Relaxed structures: Hf2CSe

In Hf2CSe, every C atom was replaced by B, N or O. Each began in the structure of Hf2CSe, and the atoms and the lattice relaxed within its symmetry.

Hf2CSe (P63/mmc), relaxed in BLYP (VASP):
{"group": "P6_3/mmc", "cell": {"a": 3.495, "c": 12.614}, "sites": [["C", "2a", 0, 0, 0], ["Hf", "4f", "1/3", "2/3", 0.5935], ["Se", "2c", "1/3", "2/3", 0.25]]}

Hf2BSe (P63/mmc), relaxed in r2SCAN (our DFT code):
{"group": "P6_3/mmc", "cell": {"a": 3.533, "c": 12.505}, "sites": [["B", "2a", 0, 0, 0], ["Hf", "4f", "1/3", "2/3", 0.5989], ["Se", "2c", "1/3", "2/3", 0.25]]}

Hf2BSe (P63/mmc), relaxed in PBEsol (our DFT code):
{"group": "P6_3/mmc", "cell": {"a": 3.497, "c": 12.418}, "sites": [["B", "2a", 0, 0, 0], ["Hf", "4f", "1/3", "2/3", 0.5997], ["Se", "2c", "1/3", "2/3", 0.25]]}

Hf2BSe (P63/mmc), relaxed in BLYP (VASP):
{"group": "P6_3/mmc", "cell": {"a": 3.591, "c": 12.726}, "sites": [["B", "2a", 0, 0, 0], ["Hf", "4f", "1/3", "2/3", 0.5976], ["Se", "2c", "1/3", "2/3", 0.25]]}

Hf2NSe (P63/mmc), relaxed in PBEsol (our DFT code):
{"group": "P6_3/mmc", "cell": {"a": 3.369, "c": 12.211}, "sites": [["Hf", "4f", "1/3", "2/3", 0.5928], ["N", "2a", 0, 0, 0], ["Se", "2c", "1/3", "2/3", 0.25]]}

Hf2NSe (P63/mmc), relaxed in BLYP (VASP):
{"group": "P6_3/mmc", "cell": {"a": 3.491, "c": 12.349}, "sites": [["Hf", "4f", "1/3", "2/3", 0.5901], ["N", "2a", 0, 0, 0], ["Se", "2c", "1/3", "2/3", 0.25]]}

Hf2OSe (P63/mmc), relaxed in PBEsol (our DFT code):
{"group": "P6_3/mmc", "cell": {"a": 3.223, "c": 13.266}, "sites": [["Hf", "4f", "1/3", "2/3", 0.6045], ["O", "2a", 0, 0, 0], ["Se", "2c", "1/3", "2/3", 0.25]]}

Hf2OSe (P63/mmc), relaxed in BLYP (VASP):
{"group": "P6_3/mmc", "cell": {"a": 3.289, "c": 13.809}, "sites": [["Hf", "4f", "1/3", "2/3", 0.6054], ["O", "2a", 0, 0, 0], ["Se", "2c", "1/3", "2/3", 0.25]]}

Hf2BSe (P63/mmc), held on the lattice of Hf2CSe, relaxed in r2SCAN (our DFT code):
{"group": "P6_3/mmc", "cell": {"a": 3.435, "c": 12.41}, "sites": [["B", "2a", 0, 0, 0], ["Hf", "4f", "1/3", "2/3", 0.5998], ["Se", "2c", "1/3", "2/3", 0.25]]}

Hf2BSe (P63/mmc), held on the lattice of Hf2CSe, relaxed in PBEsol (our DFT code):
{"group": "P6_3/mmc", "cell": {"a": 3.397, "c": 12.358}, "sites": [["B", "2a", 0, 0, 0], ["Hf", "4f", "1/3", "2/3", 0.6007], ["Se", "2c", "1/3", "2/3", 0.25]]}

Hf2BSe (P63/mmc), held on the lattice of Hf2CSe, relaxed in BLYP (VASP):
{"group": "P6_3/mmc", "cell": {"a": 3.495, "c": 12.613}, "sites": [["B", "2a", 0, 0, 0], ["Hf", "4f", "1/3", "2/3", 0.5987], ["Se", "2c", "1/3", "2/3", 0.25]]}
